Relaxed structures: amorphous SiO2/HfO2 with an oxide layer of 75% Tm and 25% Pa

Each slab has the added oxide between SiO2 below and HfO2 above. Learned potentials melted, quenched and relaxed it. DFT then relaxed only its middle, for up to 12 steps.

A slab (Hf24O110Pa2Si24Tm6), relaxed in r2SCAN:
166
Lattice="10.5 0 0 0 10.5 0 0 0 29" pbc="T T F"
O 0.797 4.043 5.245
O 8.543 4.627 5.221
O 10.306 6.548 5.242
O 1.223 1.496 5.252
O 3.434 2.932 5.536
O 5.775 4.204 5.481
O 0.224 9.252 5.58
Si 10.056 5 5.725
Si 1.808 2.898 5.861
Si 1.114 0.074 6.033
Si 7.151 4.893 6.044
O 6.842 6.506 6.077
O 2.092 7.518 6.073
Si 0.482 7.724 6.125
O 2.669 10.062 6.086
Si 4.738 3.371 6.439
O 4.549 8.046 6.383
Si 3.081 8.616 6.72
Si 5.918 7.465 7.014
O 5.706 2.26 7.209
O 0.391 0.531 7.401
O 10.038 4.964 7.356
O 1.788 3.089 7.498
O 7.397 4.171 7.491
O 6.677 8.809 7.495
O 8.363 1.619 7.586
O 4.088 4.281 7.635
O 0.072 7.45 7.7
Si 7.131 2.637 7.976
Si 9.507 0.617 8.208
O 5.611 6.534 8.306
O 2.691 8.867 8.286
O 8.942 9.605 8.313
Si 2.647 4.184 8.37
O 1.87 5.605 8.36
Si 0.286 5.98 8.381
Si 7.537 9.067 8.841
O 9.927 1.226 9.634
O 6.978 2.464 9.556
O 7.86 7.727 9.718
O 6.799 10.255 9.715
O 10.094 6.113 9.803
Si 3.166 8.997 9.822
O 2.877 3.592 9.882
Si 5.001 6.653 9.85
O 4.572 8.202 10.002
O 3.622 5.898 10.29
O 3.545 10.489 10.286
Si 6.721 1.18 10.511
Si 9.059 7.07 10.604
O 1.934 8.522 10.742
O 9.245 3.524 10.801
Si 9.472 1.934 10.982
O 6.048 6.164 10.989
O 5.327 1.59 11.199
Si 3.23 4.566 11.176
O 9.823 8.345 11.262
O 8.067 1.144 11.503
Si 4.208 0.499 11.677
O 8.662 6.039 11.793
Si 0.853 8.252 11.903
Si 8.661 4.42 12.032
O 10.455 1.584 12.182
O 7.105 4.037 12.214
O 2.013 4.32 12.2
O 4.542 4.395 12.163
Si 5.959 5.193 12.317
O 5.226 9.985 12.446
O 2.999 0.977 12.645
O 1.127 6.888 12.624
O 0.707 9.453 13.002
Tm 1.611 2.569 13.251
O 9.569 4.077 13.32
Tm 9.177 10.487 13.341
O 6.259 5.995 13.704
Tm 0.39 5.728 14.154
O 3.578 8.986 14.217
O 7.483 9.052 14.225
Hf 5.522 9.611 14.342
Hf 1.985 10.215 14.388
O 8.149 1.466 14.458
O 0.221 0.942 14.614
O 9.304 7.096 14.815
O 0.949 3.659 15.049
O 2.782 1.474 15.127
Pa 9.461 2.726 15.323
Pa 7.441 7.027 15.333
O 1.877 6.074 15.559
O 5.505 7.9 15.564
O 5.168 0.507 15.783
O 8.677 4.616 15.831
Tm 3.288 7.539 15.873
O 1.782 9.22 16.036
Si 3.933 1.525 16.242
O 4.124 3.034 16.771
Tm 1.728 4.55 17.105
O 10.254 3.112 17.4
O 7.132 5.93 17.538
O 7.264 8.53 17.519
O 3.49 0.69 17.623
O 3.64 5.884 17.56
O 7.185 3.268 17.681
O 3.663 8.62 17.736
O 0.038 0.509 17.779
O 0.034 5.702 17.779
O 10.488 8.506 17.821
O 7.166 0.49 17.87
Tm 5.389 4.498 17.876
Hf 8.805 4.543 18.001
Hf 1.694 9.684 18.035
Hf 5.471 9.735 18.047
Hf 8.871 9.719 18.25
O 1.944 3.028 18.877
Hf 0.129 1.972 19.181
Hf 7.127 1.975 19.24
Hf 7.117 7.139 19.247
Hf 3.545 1.929 19.327
Hf 0.149 7.048 19.271
Hf 3.584 7.056 19.255
O 5.242 2.995 19.386
O 5.455 8.311 19.425
O 8.908 3.082 19.518
O 1.863 8.283 19.453
O 5.259 0.462 19.642
O 8.783 8.307 19.642
O 1.855 0.551 19.699
O 1.895 5.828 19.72
O 5.374 5.793 19.678
O 8.769 5.779 19.688
O 8.881 0.567 19.756
O 0.086 1.681 21.372
O 3.593 1.677 21.366
O 7.098 1.678 21.367
O 0.096 6.933 21.38
O 3.602 6.932 21.372
O 7.097 6.931 21.375
O 0.093 4.407 21.57
O 3.596 4.404 21.557
O 7.096 4.403 21.566
O 7.096 9.65 21.568
O 0.091 9.653 21.572
O 3.592 9.652 21.566
Hf 5.345 0.266 21.849
Hf 1.842 0.27 21.855
Hf 8.842 0.27 21.856
Hf 1.847 5.523 21.856
Hf 5.346 5.521 21.854
Hf 8.844 5.522 21.862
Hf 3.594 2.935 22.948
Hf 0.092 2.934 22.956
Hf 7.093 2.93 22.953
Hf 0.093 8.186 22.966
Hf 3.595 8.183 22.959
Hf 7.094 8.183 22.962
O 1.842 1.642 23.323
O 5.345 1.638 23.318
O 8.84 1.639 23.329
O 1.852 6.891 23.331
O 5.345 6.888 23.332
O 8.843 6.89 23.338
O 1.847 4.083 23.378
O 5.341 4.08 23.379
O 8.842 4.081 23.386
O 1.843 9.334 23.386
O 5.344 9.332 23.382
O 8.842 9.334 23.39

A slab (Hf24O110Pa2Si24Tm6), relaxed in r2SCAN:
166
Lattice="10.5 0 0 0 10.5 0 0 0 29" pbc="T T F"
O 5.078 5.465 5.323
O 4.267 8.167 5.269
O 4.216 2.88 5.398
O 3.462 0.288 5.512
O 9.48 2.924 5.71
O 1.594 2.156 5.792
O 6.843 3.628 5.762
Si 5.203 6.975 5.948
O 1.657 8.867 5.908
Si 5.261 3.991 6.023
Si 3.259 9.254 6.02
O 10.28 0.239 6.145
Si 3.172 1.799 6.069
O 6.788 7.422 6.051
O 8.656 5.58 6.232
Si 0.085 1.847 6.341
Si 8.335 3.964 6.336
O 9.494 8.159 6.281
Si 0.212 9.227 6.632
Si 8.275 7.118 6.713
O 4.516 6.729 7.388
O 4.916 3.97 7.635
O 3.715 9.208 7.59
O 3.427 1.845 7.68
O 0.013 2.103 7.942
O 8.313 3.641 7.917
O 8.092 7.309 8.333
O 0.502 9.185 8.25
Si 3.869 7.798 8.388
Si 4.4 2.756 8.608
Si 9.313 2.744 8.81
O 2.362 7.375 8.816
O 5.733 1.923 9.003
O 0.092 6.485 9.24
Si 0.917 7.916 9.279
O 8.345 1.756 9.552
O 4.788 8.251 9.588
O 10.036 3.857 9.734
Si 8.128 7.46 9.928
O 3.613 3.162 9.959
Si 6.855 1.681 10.18
O 8.916 8.849 10.2
Si 10.046 5.354 10.304
O 8.537 5.993 10.555
O 0.866 8.321 10.832
O 7.181 0.231 10.888
O 6.851 7.613 10.925
Si 5.249 7.918 11.066
O 6.533 2.781 11.341
Si 8.688 10.072 11.269
O 10.054 0.541 11.363
O 4.827 6.336 11.365
Si 3.13 3.018 11.519
O 1.793 2.094 11.62
O 0.208 5.214 11.753
O 2.971 4.562 12.032
Si 0.973 0.81 12.229
O 4.938 8.964 12.176
O 2.637 7.267 12.329
Si 1.504 8.424 12.331
O 1.956 10.009 12.28
O 4.274 2.297 12.434
Si 3.597 6 12.415
Si 5.827 2.602 12.824
O 8.871 3.385 12.789
Tm 6.95 5.97 12.756
O 8.464 9.615 12.776
Si 9.839 4.65 13.072
O 8.906 5.945 13.417
O 6.566 1.409 13.614
O 5.909 4.05 13.65
O 0.625 8.183 13.657
O 0.495 1.075 13.758
O 4.471 6.007 13.782
Tm 6.208 9.559 13.788
Tm 8.86 1.509 13.871
O 6.942 7.595 13.968
O 0.415 4.172 14.155
Tm 9.019 8.098 14.519
Si 4.742 4.718 14.772
O 3.468 3.774 14.883
O 7.882 10.185 15.08
O 2.324 6.119 15.426
Hf 1.58 4.321 15.692
O 10.076 6.618 15.741
Tm 1.323 0.464 15.754
Hf 1.321 7.714 15.832
O 2.638 9.304 15.811
O 5.366 10.057 15.781
O 8.685 2.178 15.874
O 5.562 2.495 15.888
O 10.292 9.389 15.926
Hf 6.867 0.99 16.183
O 2.059 2.39 16.218
O 5.187 5.223 16.217
Pa 4.035 2.634 17.244
O 0.267 4.107 17.364
O 0.218 0.83 17.635
O 2.824 4.504 17.618
O 5.522 7.664 17.568
Pa 4.249 9.384 17.552
O 2.903 0.602 17.695
O 2.985 7.5 17.701
O 0.481 7.821 17.75
O 8.298 7.907 17.695
O 8.158 0.575 17.776
Hf 9.399 2.567 17.828
O 8.197 4.247 17.754
Tm 9.55 6.032 17.753
Hf 9.667 9.462 17.931
O 5.578 1.017 17.963
Hf 4.389 5.938 18.009
O 5.259 3.833 18.53
Hf 6.954 7.745 19.195
Hf 1.582 0.81 19.282
Hf 1.57 4.223 19.274
Hf 7.018 4.384 19.334
Hf 1.72 7.683 19.339
Hf 6.951 0.527 19.387
O 0.341 2.553 19.443
O 0.535 5.919 19.4
O 5.801 6.068 19.447
O 5.75 9.409 19.357
O 0.497 9.547 19.49
O 2.946 2.49 19.611
O 7.999 2.452 19.637
O 8.27 6.039 19.73
O 3.036 9.406 19.665
O 3.08 5.961 19.763
O 8.292 9.487 19.763
O 1.866 0.735 21.401
O 7.115 0.732 21.401
O 1.866 4.233 21.403
O 7.113 4.234 21.403
O 1.865 7.734 21.4
O 7.116 7.73 21.4
O 4.393 0.734 21.602
O 9.646 0.731 21.601
O 4.393 4.237 21.601
O 9.643 4.229 21.602
O 4.394 7.735 21.599
O 9.644 7.732 21.599
Hf 3.283 2.485 21.886
Hf 8.532 2.48 21.887
Hf 3.282 5.986 21.886
Hf 8.533 5.981 21.885
Hf 3.283 9.483 21.886
Hf 8.534 9.482 21.886
Hf 0.621 0.73 22.988
Hf 5.868 0.733 22.988
Hf 0.619 4.229 22.988
Hf 5.868 4.234 22.989
Hf 0.618 7.73 22.987
Hf 5.871 7.732 22.987
O 1.917 2.481 23.359
O 4.723 2.486 23.414
O 7.163 2.482 23.358
O 9.976 2.479 23.413
O 1.917 5.984 23.359
O 4.726 5.986 23.413
O 7.167 5.985 23.36
O 9.976 5.98 23.41
O 1.917 9.482 23.359
O 4.725 9.483 23.413
O 7.166 9.485 23.357
O 9.976 9.48 23.412

A slab (Hf24O110Pa2Si24Tm6), relaxed in r2SCAN:
166
Lattice="10.5 0 0 0 10.5 0 0 0 29" pbc="T T F"
O 6.141 0.869 5.166
O 5.346 5.989 5.345
O 4.824 8.987 5.287
O 6.362 3.542 5.393
O 8.602 1.873 5.453
O 3.577 0.885 5.787
Si 7.016 2.098 5.793
Si 4.957 0.007 5.894
O 0.947 1.643 5.927
O 10.083 3.88 5.916
O 1.465 5.712 6.021
O 9.335 6.486 5.977
Si 5.143 7.518 5.954
Si 9.977 2.309 6.262
Si 5.979 4.816 6.323
O 6.708 7.78 6.435
Si 10.425 5.354 6.473
Si 2.174 0.802 6.607
O 1.809 9.721 6.579
O 3.753 7.246 6.818
Si 7.979 6.825 6.853
O 7.331 5.355 7.042
Si 2.366 6.455 7.172
O 6.782 2.084 7.406
O 5.356 10.391 7.492
O 5.014 4.557 7.603
O 1.222 7.476 7.717
O 9.706 1.882 7.809
Si 1.21 9.049 7.927
O 10.347 5.186 8.088
O 2.41 1.189 8.203
O 8.545 7.534 8.172
O 10.334 9.829 8.202
Si 6.513 0.741 8.263
O 2.702 5.34 8.299
O 7.905 10.429 8.282
Si 9.359 0.531 8.643
Si 4.13 4.897 8.92
O 1.988 9.402 9.316
Si 2.587 0.373 9.591
O 3.705 3.461 9.562
Si 10.066 4.974 9.715
O 6.303 1.111 9.826
Si 8.513 7.587 9.773
O 4.943 5.758 9.98
O 4.067 10.468 10.037
O 8.767 5.959 10.127
O 9.699 0.895 10.151
O 9.541 3.551 10.254
O 9.676 8.496 10.377
O 7.125 7.817 10.564
O 2.107 1.566 10.654
O 0.775 5.382 10.773
Si 5.183 0.693 10.934
Si 3.229 2.767 10.925
Tm 6.654 5.863 11.08
O 4.567 2.079 11.506
Pa 9.633 2.056 11.864
O 2.63 3.863 11.929
Si 9.733 9.03 11.929
O 0.768 9.506 12.089
Si 1.321 4.797 12.22
O 5.643 10.275 12.153
O 8.769 10.361 12.233
O 8.075 2.632 12.94
O 9.018 7.979 12.891
O 0.262 3.826 12.98
O 2.921 0.168 13.113
O 6.317 6.352 13.073
Tm 7.204 9.131 13.059
O 1.885 5.968 13.242
Si 1.384 10.324 13.337
O 0.567 1.24 13.509
O 4.704 2.482 14.019
Pa 4.592 0.565 14.441
O 6.816 0.152 14.497
Si 5.897 5.775 14.501
O 4.258 5.705 14.633
Si 2.595 5.771 14.695
O 1.104 9.454 14.672
Tm 7.436 2.254 14.981
O 6.382 4.363 15.089
Tm 0.9 2.6 15.195
O 2.248 4.301 15.265
O 3.903 9.329 15.352
O 6.48 6.946 15.564
O 2.254 6.869 15.838
O 2.755 1.708 15.917
O 9.395 2.039 15.907
Tm 4.299 3.534 15.851
O 9.341 7.144 16.142
O 5.714 1.821 16.199
Hf 2.165 8.903 16.157
Si 7.811 7.098 16.481
O 1.364 10.3 17.446
O 7.364 8.275 17.534
O 4.088 5.335 17.64
O 7.782 5.841 17.622
O 7.661 0.374 17.789
O 0.755 2.531 17.764
O 7.663 2.923 17.844
O 0.807 5.301 17.803
O 0.909 7.894 17.811
O 3.898 8.035 17.823
O 4.269 0.234 17.894
Hf 9.279 1.618 17.913
O 4.178 2.781 17.932
Hf 2.564 1.38 18.05
Hf 9.802 6.586 18.118
Tm 5.688 6.762 18.075
Hf 5.944 1.436 18.17
Hf 2.483 6.506 18.189
O 9.634 10.44 19.182
Hf 0.737 3.906 19.347
Hf 0.828 9.329 19.319
Hf 7.724 9.389 19.251
Hf 4.218 4.089 19.418
Hf 7.681 4.179 19.39
Hf 4.216 9.35 19.395
O 9.472 5.148 19.527
O 5.944 5.207 19.51
O 6.019 10.439 19.641
O 9.466 2.654 19.745
O 2.47 5.158 19.688
O 9.447 7.917 19.66
O 2.464 10.477 19.684
O 2.43 2.642 19.788
O 5.963 2.7 19.831
O 2.435 7.856 19.844
O 5.925 7.963 19.785
O 0.71 3.802 21.466
O 4.203 3.805 21.464
O 7.711 3.802 21.463
O 0.708 9.052 21.461
O 4.203 9.054 21.461
O 7.711 9.052 21.459
O 0.712 1.276 21.656
O 4.211 1.279 21.655
O 7.712 1.277 21.657
O 0.714 6.524 21.657
O 4.211 6.528 21.656
O 7.713 6.526 21.651
Hf 2.461 2.396 21.949
Hf 5.963 2.394 21.947
Hf 9.463 2.394 21.949
Hf 2.461 7.645 21.948
Hf 5.963 7.644 21.942
Hf 9.464 7.643 21.944
Hf 4.211 5.061 23.047
Hf 7.713 5.06 23.044
Hf 0.712 10.307 23.046
Hf 4.211 10.311 23.045
Hf 7.712 10.306 23.044
Hf 0.712 5.059 23.05
O 2.461 3.769 23.421
O 5.961 3.769 23.415
O 9.462 3.766 23.419
O 2.459 9.018 23.417
O 5.962 9.018 23.41
O 9.461 9.015 23.413
O 2.463 0.96 23.475
O 5.962 0.958 23.474
O 9.463 0.957 23.476
O 2.464 6.211 23.477
O 5.965 6.21 23.471
O 9.461 6.209 23.473

A slab (Hf24O110Pa2Si24Tm6), relaxed in r2SCAN:
166
Lattice="10.5 0 0 0 10.5 0 0 0 29" pbc="T T F"
O 1.266 4.502 5.068
O 9.204 5.132 5.245
O 0.423 7.21 5.177
O 2.024 1.841 5.394
O 6.231 4.824 5.433
O 7.524 7.031 5.502
O 1.295 9.807 5.462
Si 0.225 5.643 5.633
O 9.134 9.117 5.617
O 6.347 9.361 5.583
O 3.734 3.728 5.777
Si 7.704 5.474 5.84
Si 2.143 3.384 5.897
Si 0.193 8.676 5.902
O 3.873 10.435 5.985
Si 2.305 0.413 6.127
Si 7.675 8.526 6.064
Si 4.957 4.532 6.462
Si 5.14 9.681 6.659
O 4.251 5.845 7.1
O 0.579 5.734 7.227
O 1.551 3.405 7.439
O 7.866 5.01 7.388
O 4.654 8.32 7.398
O 0.396 8.59 7.493
O 2.048 0.667 7.711
O 5.615 3.677 7.679
O 7.579 8.41 7.689
O 5.914 10.472 7.86
O 7.849 2.363 8.128
Si 7.139 3.821 8.208
Si 4.088 7.032 8.188
Si 1.022 4.642 8.351
O 2.556 7.418 8.538
Si 7.001 9.549 8.683
Si 1.189 8.236 8.841
O 8.165 0.041 9.223
Si 2.127 0.528 9.304
O 2.283 4.858 9.387
O 10.29 4.623 9.461
O 3.72 0.685 9.631
Si 7.704 1.565 9.562
O 4.898 6.835 9.609
O 7.103 4.253 9.707
O 1.591 9.533 9.699
O 0.317 7.238 9.79
O 1.217 1.619 10.032
O 6.217 8.986 9.99
O 6.178 1.529 10.102
O 4.253 3.272 10.245
Si 10.04 5.98 10.396
Si 4.64 1.684 10.521
O 8.478 6.341 10.605
Si 3.029 4.283 10.721
Si 5.254 7.98 10.812
O 8.554 2.143 10.854
Tm 5.889 4.961 11.158
Tm 0.267 2.657 11.499
O 3.826 5.36 11.614
O 6.337 7.106 11.763
O 4.081 8.445 11.752
O 2.128 3.6 11.854
O 0.057 5.572 11.909
Si 7.981 7.207 11.923
O 8.64 8.607 11.938
O 4.323 1.348 12.032
Si 7.852 2.599 12.369
O 6.55 3.476 12.361
O 9.122 3.655 12.756
O 0.315 1.249 13.003
O 7.873 1.319 13.247
Si 9.603 5.161 13.195
O 8.3 6.18 13.191
Tm 9.151 10.171 13.248
Si 4.276 1.092 13.638
Tm 3.208 4.531 13.74
Tm 3.116 8.668 13.765
O 2.795 0.488 14.017
O 5.265 10.373 13.954
O 4.463 2.551 14.286
O 2.927 6.537 14.486
O 0.745 9.448 14.602
O 10.165 5.146 14.664
Hf 0.973 1.123 14.837
O 5.08 4.91 14.755
O 8.13 8.96 14.762
O 1.94 3.504 15.047
O 9.491 0.505 15.198
O 4.499 8.455 15.271
O 10.189 2.638 15.723
Tm 8.175 5.812 15.733
Pa 6.302 9.523 15.756
O 6.495 1.292 15.905
Hf 4.583 6.523 15.927
Hf 5.412 3.232 16.013
O 7.451 3.706 15.962
O 6.521 7.14 16.151
Hf 9.854 9.223 16.182
Hf 8.341 1.875 16.341
Hf 0.714 4.106 16.451
O 9.58 7.309 16.512
O 4.125 1.903 16.979
O 0.901 10.196 17.184
O 8.223 10.182 17.187
O 4.742 4.799 17.271
O 5.326 9.911 17.544
O 9.264 5.002 17.554
O 1.45 5.759 17.641
O 3.681 7.248 17.562
O 1.416 2.88 17.792
O 8.572 2.06 18.324
Hf 10.24 6.806 18.358
Si 2.629 6.562 18.506
O 6.053 2.87 18.556
Pa 4.803 1.117 18.698
O 9.752 8.764 18.812
Hf 8.524 0.078 19.131
O 1.58 7.7 19.057
Hf 1.205 9.697 19.104
Hf 8.62 4.041 19.338
Hf 5.005 4.434 19.254
O 2.715 0.493 19.595
O 3.596 2.937 19.602
Hf 1.55 2.583 19.694
O 3.287 5.694 19.698
O 6.703 0.431 19.807
O 10.417 0.585 19.813
O 6.807 5.211 19.756
O 9.807 5.728 19.875
O 10.226 3.189 19.951
O 1.442 4.29 21.456
O 4.946 4.282 21.459
O 8.442 4.285 21.456
O 1.437 9.536 21.456
O 4.943 9.533 21.461
O 8.434 9.536 21.459
O 1.44 6.813 21.642
O 4.939 6.807 21.65
O 8.437 6.81 21.646
O 1.442 1.56 21.658
O 4.943 1.557 21.665
O 8.44 1.561 21.66
Hf 10.189 0.446 21.945
Hf 3.188 5.693 21.94
Hf 6.689 5.691 21.94
Hf 10.189 5.695 21.934
Hf 3.19 0.446 21.952
Hf 6.691 0.443 21.953
Hf 1.442 3.032 23.042
Hf 4.944 3.028 23.047
Hf 8.444 3.031 23.044
Hf 1.438 8.277 23.035
Hf 4.94 8.274 23.04
Hf 8.438 8.275 23.038
O 3.189 4.32 23.412
O 6.694 4.319 23.415
O 10.191 4.321 23.407
O 3.185 9.564 23.414
O 6.688 9.563 23.42
O 10.185 9.566 23.41
O 3.192 1.88 23.479
O 6.694 1.878 23.481
O 10.193 1.88 23.473
O 3.187 7.125 23.466
O 6.689 7.123 23.466
O 10.19 7.125 23.462

A slab (Hf24O110Pa2Si24Tm6), relaxed in r2SCAN:
166
Lattice="10.5 0 0 0 10.5 0 0 0 29" pbc="T T F"
O 4.432 2.27 5.065
O 1.666 3.479 5.182
O 6.175 0.134 5.351
O 9.395 3.806 5.41
O 7.003 2.709 5.483
O 8.606 9.774 5.734
Si 5.783 1.675 5.793
Si 3.135 2.977 5.798
O 7.207 5.324 6.025
O 6.801 7.912 6.007
Si 0.353 3.848 6.134
Si 7.929 3.869 6.136
O 0.163 8.031 6.057
Si 7.053 9.508 6.177
O 0.58 0.2 6.291
O 3.737 4.37 6.364
O 2.503 6.864 6.51
Si 10.016 9.482 6.474
O 2.725 1.775 6.804
O 0.433 5.36 6.75
Si 6.63 6.561 6.912
Si 0.928 6.899 6.963
Si 3.577 5.791 7.109
O 5.041 6.431 7.201
Si 1.262 1.297 7.294
O 0.365 2.667 7.28
O 5.627 1.62 7.427
O 8.175 3.65 7.723
O 6.676 9.743 7.75
O 9.646 9.429 8.042
O 7.392 6.573 8.357
Si 6.426 0.661 8.485
O 2.892 5.455 8.541
O 0.65 7.372 8.519
O 1.536 0.612 8.722
O 7.923 1.244 8.747
Si 8.099 2.824 9.114
Si 10.221 8.491 9.203
O 5.638 0.413 9.86
O 6.759 3.279 9.914
Si 7.86 6.714 9.885
Si 3.474 5.162 9.986
O 8.97 7.851 9.976
O 4.202 3.704 10.05
O 9.345 3.057 10.169
O 4.476 6.385 10.278
O 0.503 9.239 10.402
O 8.405 5.346 10.49
Tm 1.727 0.936 10.733
Si 5.542 3.453 10.96
O 6.756 7.181 10.986
O 2.366 5.203 11.121
Si 9.193 4.23 11.331
Si 5.128 0.517 11.415
O 3.535 0.156 11.477
Si 5.408 6.403 11.6
O 5.36 2.102 11.82
O 5.711 4.804 11.868
O 0.023 4.955 11.882
O 1.543 2.802 12.037
Si 0.219 9.234 12.038
O 0.145 0.356 12.174
Si 1.529 4.425 12.242
O 5.787 9.987 12.456
O 1.573 8.568 12.629
O 8.525 3.625 12.664
O 4.925 7.428 12.714
O 9.494 8.443 12.736
Tm 7.186 8.295 13.002
Tm 3.614 9.125 13.395
Tm 0.546 1.748 13.735
O 1.908 4.928 13.719
O 7.156 6.381 13.851
O 2.132 0.292 14.062
O 8.683 1.6 14.198
Tm 0.586 7.335 14.177
Si 8.564 3.258 14.281
O 2.755 7.448 14.829
O 4.891 5.184 14.912
O 7.528 9.145 14.869
O 10.034 3.511 14.99
O 7.307 3.984 14.987
Si 6.519 5.479 15.034
O 4.346 9.879 15.399
O 0.065 8.872 15.643
Pa 2.928 5.53 15.718
Pa 8.702 10.44 15.749
O 0.371 1.16 15.785
O 0.624 6.231 15.914
Hf 2.192 0.178 16.025
O 6.601 1.041 15.987
O 3.722 1.676 16.044
Si 5.041 0.638 16.156
O 6.778 6.232 16.451
O 2.054 3.819 16.986
Hf 0.094 2.867 17.092
O 4.24 5.967 17.439
Hf 0.089 7.674 17.372
O 8.586 9.024 17.427
O 2.255 9.225 17.449
O 8.827 3.699 17.508
O 8.991 1.095 17.602
O 4.984 0.682 17.824
O 1.723 1.306 17.809
O 5.225 3.426 17.785
O 9.03 6.514 17.911
Hf 7.184 7.529 17.922
O 5.378 8.518 17.889
Tm 7.113 2.427 17.952
O 1.801 6.68 17.975
Hf 3.506 2.419 18.128
Hf 3.54 7.77 18.275
O 0.278 3.822 18.971
O 0.14 9.057 18.996
Hf 5.253 4.922 19.215
Hf 8.941 4.928 19.207
Hf 8.924 10.251 19.288
Hf 1.764 10.368 19.339
Hf 1.757 5.162 19.36
Hf 5.49 10.005 19.423
O 3.398 3.909 19.474
O 7.113 3.947 19.462
O 6.805 6.391 19.528
O 7.254 9.01 19.553
O 7.064 1.034 19.66
O 3.558 9.157 19.707
O 3.449 1.209 19.779
O 3.617 6.417 19.83
O 0.042 0.954 19.854
O 0.058 6.202 19.88
O 1.798 5.168 21.429
O 5.297 5.171 21.427
O 8.807 5.17 21.429
O 1.8 10.418 21.428
O 5.301 10.422 21.428
O 8.807 10.418 21.429
O 1.799 2.447 21.624
O 5.296 2.449 21.621
O 8.797 2.447 21.626
O 1.796 7.696 21.628
O 5.295 7.698 21.624
O 8.793 7.696 21.627
Hf 0.048 1.333 21.912
Hf 3.547 1.335 21.912
Hf 7.045 1.337 21.913
Hf 0.045 6.584 21.915
Hf 3.545 6.586 21.913
Hf 7.044 6.585 21.915
Hf 1.799 3.92 23.013
Hf 5.296 3.921 23.012
Hf 8.8 3.92 23.013
Hf 1.797 9.171 23.014
Hf 5.296 9.171 23.013
Hf 8.797 9.17 23.014
O 0.048 2.774 23.436
O 3.549 2.774 23.438
O 7.045 2.775 23.437
O 0.049 5.215 23.388
O 3.546 5.216 23.386
O 7.048 5.214 23.384
O 0.044 8.024 23.438
O 3.547 8.026 23.439
O 7.042 8.024 23.441
O 0.048 10.464 23.386
O 3.546 10.466 23.384
O 7.048 10.465 23.383
